Relaxed structures from a DFT study of these cases:
- methoxo(methyl)bis(methylcyclopentadienyl)hafnium adsorbed on a full inhibitor layer of aniline (bound by aniline → C6H6N* + ½ H2; 1.9 per nm²) on bare Ru(0001)
- the reaction Hf(MeCp)2Me(OMe) → C14H19HfO* + H* (by C-H scission; Hf(MeCp)2Me(OMe) = methoxo(methyl)bis(methylcyclopentadienyl)hafnium) at a full inhibitor layer of aniline (bound by aniline → C6H6N* + ½ H2; 1.9 per nm²) on bare Ru(0001)
- the reaction [C6H6N]* + Hf(MeCp)2Me(OMe) → Me* + [C6H6N]Hf(MeCp)2(OMe)* (Hf(MeCp)2Me(OMe) = methoxo(methyl)bis(methylcyclopentadienyl)hafnium) at a full inhibitor layer of aniline (bound by aniline → C6H6N* + ½ H2; 1.9 per nm²) on bare Ru(0001)
- methoxo(methyl)bis(methylcyclopentadienyl)hafnium adsorbed on a full inhibitor layer of aniline (bound by aniline → C6H6N* + ½ H2; 1.9 per nm²), less one molecule per cell, on bare Ru(0001)
- the reaction Hf(MeCp)2Me(OMe) → C14H19HfO* + H* (by C-H scission; Hf(MeCp)2Me(OMe) = methoxo(methyl)bis(methylcyclopentadienyl)hafnium) at a full inhibitor layer of aniline (bound by aniline → C6H6N* + ½ H2; 1.9 per nm²), less one molecule per cell, on bare Ru(0001)

They can include metastable forms and reference structures, such as a clean host or a free molecule. Learned potentials proposed many of the starting structures, and made any amorphous part.

A slab (C26H32HfN2ORu100), relaxed in r2SCAN+rVV10 with the first 50 atoms held:
162
Lattice="13.485 0 0 -6.7425 11.6784 0 0 0 27.5" pbc="T T F"
Ru 0 1.557 6
Ru 2.697 1.557 6
Ru 5.394 1.557 6
Ru 8.091 1.557 6
Ru 10.788 1.557 6
Ru -1.349 3.893 6
Ru 1.348 3.893 6
Ru 4.045 3.893 6
Ru 6.742 3.893 6
Ru 9.439 3.893 6
Ru -2.697 6.229 6
Ru 0 6.229 6
Ru 2.697 6.229 6
Ru 5.394 6.229 6
Ru 8.091 6.229 6
Ru -4.046 8.564 6
Ru -1.349 8.564 6
Ru 1.348 8.564 6
Ru 4.045 8.564 6
Ru 6.742 8.564 6
Ru -5.394 10.9 6
Ru -2.697 10.9 6
Ru 0 10.9 6
Ru 2.697 10.9 6
Ru 5.394 10.9 6
Ru 1.348 0.779 8.126
Ru 4.045 0.779 8.126
Ru 6.742 0.779 8.126
Ru 9.439 0.779 8.126
Ru 12.136 0.779 8.126
Ru 0 3.114 8.126
Ru 2.697 3.114 8.126
Ru 5.394 3.114 8.126
Ru 8.091 3.114 8.126
Ru 10.788 3.114 8.126
Ru -1.349 5.45 8.126
Ru 1.348 5.45 8.126
Ru 4.045 5.45 8.126
Ru 6.742 5.45 8.126
Ru 9.439 5.45 8.126
Ru -2.697 7.786 8.126
Ru 0 7.786 8.126
Ru 2.697 7.786 8.126
Ru 5.394 7.786 8.126
Ru 8.091 7.786 8.126
Ru -4.046 10.121 8.126
Ru -1.349 10.121 8.126
Ru 1.348 10.121 8.126
Ru 4.045 10.121 8.126
Ru 6.742 10.121 8.126
Ru 2.693 1.555 10.234
Ru 10.81 1.563 10.249
Ru 1.352 3.894 10.24
Ru 4.047 3.889 10.234
Ru 6.729 3.887 10.226
Ru 9.457 3.898 10.224
Ru 5.389 6.232 10.224
Ru -1.345 8.548 10.233
Ru 4.046 8.567 10.24
Ru 6.748 8.562 10.242
Ru -2.695 10.902 10.221
Ru 5.4 10.902 10.249
Ru -0.008 1.571 10.286
Ru 5.398 1.557 10.276
Ru 8.085 1.565 10.26
Ru -1.331 3.885 10.263
Ru -2.69 6.222 10.258
Ru 0.011 6.217 10.26
Ru 2.703 6.229 10.257
Ru 8.082 6.225 10.265
Ru -4.042 8.557 10.257
Ru 1.35 8.565 10.256
Ru -5.389 10.902 10.253
Ru 0.004 10.911 10.254
Ru 2.701 10.9 10.252
Ru 12.177 0.734 12.318
Ru 1.338 0.779 12.286
Ru 4.038 0.798 12.342
Ru 9.458 0.768 12.31
Ru 2.71 3.121 12.266
Ru 5.378 3.127 12.307
Ru 8.19 3.106 12.349
Ru 6.767 5.422 12.315
Ru 1.356 5.461 12.281
Ru 9.443 5.455 12.271
Ru -2.692 7.763 12.283
Ru 0.053 7.77 12.278
Ru 2.668 7.817 12.314
Ru 5.378 7.837 12.324
Ru -4.049 10.11 12.32
Ru -1.315 10.07 12.304
Ru 1.389 10.086 12.281
Ru 4.045 10.151 12.282
Ru 6.723 10.154 12.279
Ru 6.765 0.738 12.399
Ru 0.063 3.101 12.395
Ru 10.788 3.061 12.425
Ru -1.35 5.447 12.365
Ru 4.036 5.431 12.351
Ru 8.105 7.776 12.35
H 6.785 2.468 13.278
C 9.471 2.46 13.889
H -1.66 6.441 13.991
H 9.413 1.332 14.145
C 6.743 7.012 14.441
C 4.258 7.176 14.399
C -2.724 9.446 14.425
C -3.751 11.666 14.417
C 4.274 0.625 14.471
H 2.397 3.33 14.525
C 5.323 4.959 14.483
C 6.629 5.564 14.469
C 4.137 5.744 14.5
N 7.942 7.659 14.486
C 5.54 7.817 14.456
C -1.415 10.038 14.466
C -3.904 10.244 14.475
C -1.271 11.476 14.474
N 6.684 0.405 14.553
O 0.339 3.266 14.559
H 2.118 0.579 14.672
H 9.533 5.125 14.692
H 3.383 7.775 14.665
H -2.817 8.392 14.693
H 0.655 11.368 14.708
H 9.071 2.893 14.817
H 5.259 3.915 14.786
C -1.782 5.657 14.799
H 8.672 7.008 14.769
H 5.627 8.826 14.846
H -0.584 9.447 14.838
H -4.821 9.795 14.839
H 4.2 11.645 14.825
H 4.369 1.616 14.9
H 7.447 4.998 14.903
H 3.232 5.331 14.925
H 1.075 5.777 14.934
Hf -1.629 3.084 15.075
H 0.037 0.415 15.155
C 1.561 3.102 15.218
C 10.451 5.164 15.269
C 11.368 0.597 15.597
H 1.697 2.083 15.585
C 12.745 0.819 15.79
C 0.533 6.103 15.83
H 0.485 7.194 15.762
C -0.841 5.539 15.856
H 8.553 1.108 16.048
H 1.637 3.785 16.071
C 10.647 1.298 16.606
C 10.634 4.668 16.567
H 1.103 5.842 16.723
C 9.191 1.199 16.926
C -0.59 1.677 16.906
C -1.483 4.885 16.919
H 9.874 4.228 17.194
H 0.336 2.037 17.326
C 11.605 1.947 17.409
H 9.011 0.317 17.549
H 8.85 2.066 17.497
H -1.026 4.647 17.868
H 11.378 2.547 18.277

A slab (C26H32HfN2ORu100), relaxed in r2SCAN+rVV10 with the first 50 atoms held:
162
Lattice="13.485 0 0 -6.7425 11.6784 0 0 0 27.5" pbc="T T F"
Ru 0 1.557 6
Ru 2.697 1.557 6
Ru 5.394 1.557 6
Ru 8.091 1.557 6
Ru 10.788 1.557 6
Ru -1.349 3.893 6
Ru 1.348 3.893 6
Ru 4.045 3.893 6
Ru 6.742 3.893 6
Ru 9.439 3.893 6
Ru -2.697 6.229 6
Ru 0 6.229 6
Ru 2.697 6.229 6
Ru 5.394 6.229 6
Ru 8.091 6.229 6
Ru -4.046 8.564 6
Ru -1.349 8.564 6
Ru 1.348 8.564 6
Ru 4.045 8.564 6
Ru 6.742 8.564 6
Ru -5.394 10.9 6
Ru -2.697 10.9 6
Ru 0 10.9 6
Ru 2.697 10.9 6
Ru 5.394 10.9 6
Ru 1.348 0.779 8.126
Ru 4.045 0.779 8.126
Ru 6.742 0.779 8.126
Ru 9.439 0.779 8.126
Ru 12.136 0.779 8.126
Ru 0 3.114 8.126
Ru 2.697 3.114 8.126
Ru 5.394 3.114 8.126
Ru 8.091 3.114 8.126
Ru 10.788 3.114 8.126
Ru -1.349 5.45 8.126
Ru 1.348 5.45 8.126
Ru 4.045 5.45 8.126
Ru 6.742 5.45 8.126
Ru 9.439 5.45 8.126
Ru -2.697 7.786 8.126
Ru 0 7.786 8.126
Ru 2.697 7.786 8.126
Ru 5.394 7.786 8.126
Ru 8.091 7.786 8.126
Ru -4.046 10.121 8.126
Ru -1.349 10.121 8.126
Ru 1.348 10.121 8.126
Ru 4.045 10.121 8.126
Ru 6.742 10.121 8.126
Ru 2.689 1.561 10.239
Ru 10.806 1.558 10.249
Ru -1.336 3.893 10.229
Ru 1.346 3.892 10.249
Ru 4.044 3.889 10.233
Ru 9.456 3.894 10.232
Ru 5.391 6.228 10.225
Ru -1.35 8.555 10.245
Ru 4.043 8.566 10.242
Ru 6.748 8.559 10.242
Ru -2.698 10.907 10.228
Ru 2.699 10.899 10.241
Ru 5.396 10.898 10.245
Ru -0.006 1.571 10.27
Ru 5.394 1.556 10.279
Ru 8.084 1.555 10.267
Ru 6.736 3.885 10.26
Ru -2.688 6.227 10.262
Ru 0.009 6.226 10.257
Ru 2.7 6.231 10.254
Ru 8.084 6.227 10.266
Ru -4.045 8.56 10.257
Ru 1.349 8.566 10.253
Ru -5.39 10.903 10.25
Ru 0.001 10.91 10.254
Ru 12.173 0.734 12.302
Ru 1.342 0.797 12.285
Ru 9.468 0.779 12.314
Ru 2.692 3.124 12.27
Ru 5.349 3.135 12.316
Ru 8.168 3.118 12.348
Ru 4.03 5.435 12.347
Ru 6.761 5.437 12.322
Ru -1.339 5.47 12.286
Ru 1.334 5.465 12.284
Ru 9.47 5.457 12.28
Ru -2.669 7.732 12.298
Ru 0.026 7.752 12.294
Ru 2.659 7.817 12.315
Ru 5.375 7.84 12.322
Ru -4.052 10.119 12.325
Ru -1.323 10.078 12.301
Ru 1.391 10.093 12.281
Ru 6.726 10.146 12.273
Ru 4.037 10.153 12.28
Ru 6.768 0.733 12.403
Ru 4.018 0.81 12.368
Ru -0.01 3.128 12.38
Ru 10.78 3.064 12.372
Ru 8.108 7.782 12.356
H 6.75 2.441 13.245
C 9.681 2.356 13.981
H 9.453 1.26 14.209
H 8.761 2.912 14.334
C 6.743 7.04 14.441
C 4.258 7.162 14.401
C -2.788 9.527 14.429
C 3.001 0.11 14.463
C 4.308 0.687 14.504
O -0.08 3.222 14.537
C 5.36 4.963 14.487
H 9.888 5.361 14.498
C 6.652 5.593 14.474
C 4.158 5.728 14.498
N 7.935 7.7 14.488
C 5.527 7.827 14.455
C -1.455 10.069 14.459
C -3.94 10.362 14.486
C -1.263 11.503 14.484
N 6.708 0.401 14.563
H 13.227 0.132 14.69
H 1.97 3.262 14.735
H 3.372 7.745 14.663
H -2.909 8.473 14.686
H 0.662 11.346 14.709
H 2.16 0.739 14.754
H 5.312 3.919 14.788
H 8.667 7.055 14.782
H 5.597 8.836 14.848
H -0.65 9.445 14.836
H 4.448 1.681 14.911
H 7.494 5.048 14.886
H 3.257 5.297 14.914
H -4.867 9.94 14.856
H 3.872 11.392 14.902
H 1.143 4.818 14.997
C 1.065 3.73 15.165
H -1.103 5.879 15.238
Hf 11.525 2.793 15.371
C 10.342 5.026 15.425
C 12.605 0.462 15.516
C 11.217 0.249 15.626
C -1.82 5.306 15.817
H 1.049 3.534 16.241
H 8.725 3.846 16.424
C 9.735 4.227 16.423
H 8.615 0.902 16.544
C -0.464 1.19 16.655
C 10.751 0.842 16.826
H 0.546 1.497 16.881
C -1.587 4.685 17.07
C 9.35 0.785 17.345
C 10.689 4.034 17.438
H 0.413 5.37 17.442
C 11.888 1.396 17.469
H 2.414 11.501 17.828
C -0.397 4.857 17.959
H 9.164 1.562 18.088
H -0.013 3.906 18.338
H 11.894 1.876 18.435
H 10.515 3.515 18.366
H -0.668 5.462 18.828
